Relaxed crystal structures

Sr3Zn4Sn4 (Immm), relaxed in r2SCAN+rVV10:
{"group": "Immm", "cell": {"a": 4.587, "b": 4.625, "c": 26.965}, "sites": [["Sr", "2a", 0, 0, 0], ["Sr", "4j", 0.5, 0, 0.1512], ["Zn", "4i", 0, 0, 0.2505], ["Zn", "4j", 0.5, 0, 0.403], ["Sn", "4i", 0, 0, 0.4473], ["Sn", "4j", 0.5, 0, 0.3058]]}

SrCuSn2 (Cmcm), relaxed in r2SCAN+rVV10:
{"group": "Cmcm", "cell": {"a": 4.579, "b": 19.344, "c": 4.525}, "sites": [["Sr", "4c", 0, 0.1085, 0.25], ["Cu", "4c", 0, 0.3246, 0.25], ["Sn", "4c", 0, 0.4567, 0.25], ["Sn", "4c", 0, 0.7496, 0.25]]}

Sr3Ac2Sn4 (P21/c), relaxed in r2SCAN+rVV10:
{"group": "P2_1/c", "cell": {"a": 8.894, "b": 8.934, "c": 8.359, "beta": 106.14}, "sites": [["Sr", "2a", 0, 0, 0], ["Sr", "4e", 0.255, 0.1763, 0.7497], ["Ac", "4e", 0.3042, 0.6885, 0.9222], ["Sn", "4e", 0.0112, 0.6204, 0.1224], ["Sn", "4e", 0.4224, 0.0301, 0.1359]]}

Sr3Ac2Sn4 (Pnma), no spin, relaxed in r2SCAN+rVV10:
{"group": "Pnma", "cell": {"a": 8.409, "b": 16.919, "c": 8.953}, "sites": [["Sr", "4c", 0.1493, 0.25, 0.0034], ["Sr", "8d", 0.8229, 0.1232, 0.1748], ["Ac", "8d", 0.9814, 0.0974, 0.6874], ["Sn", "8d", 0.1578, 0.0393, 0.0314], ["Sn", "4c", 0.2703, 0.25, 0.6383], ["Sn", "4c", 0.0261, 0.25, 0.4061]]}

Sr9Sn3O2 (P-3m1), relaxed in r2SCAN+rVV10:
{"group": "P-3m1", "cell": {"a": 7.348, "c": 9.006}, "sites": [["Sr", "3e", 0.5, 0, 0], ["Sr", "6i", 0.1708, 0.8292, 0.3272], ["Sn", "1a", 0, 0, 0], ["Sn", "2d", "1/3", "2/3", 0.6677], ["O", "2d", "1/3", "2/3", 0.1626]]}

Sr9Sn3O2 (P4/mmm), relaxed in r2SCAN+rVV10:
{"group": "P4/mmm", "cell": {"a": 5.17, "c": 15.619}, "sites": [["Sr", "2f", 0, 0.5, 0], ["Sr", "2g", 0, 0, 0.1765], ["Sr", "4i", 0, 0.5, 0.3368], ["Sr", "1b", 0, 0, 0.5], ["Sn", "2h", 0.5, 0.5, 0.17], ["Sn", "1d", 0.5, 0.5, 0.5], ["O", "2g", 0, 0, 0.3369]]}

Sr3Mg7Sn4 (C2/m), relaxed in r2SCAN+rVV10:
{"group": "C2/m", "cell": {"a": 17.899, "b": 4.732, "c": 10.935, "beta": 124.9}, "sites": [["Sr", "2a", 0, 0, 0], ["Sr", "4i", 0.3034, 0, 0.299], ["Mg", "2c", 0, 0, 0.5], ["Mg", "4i", 0.16, 0, 0.4298], ["Mg", "4i", 0.3219, 0, 0.9785], ["Mg", "4i", 0.4921, 0, 0.6936], ["Sn", "4i", 0.1216, 0, 0.8373], ["Sn", "4i", 0.3453, 0, 0.7323]]}
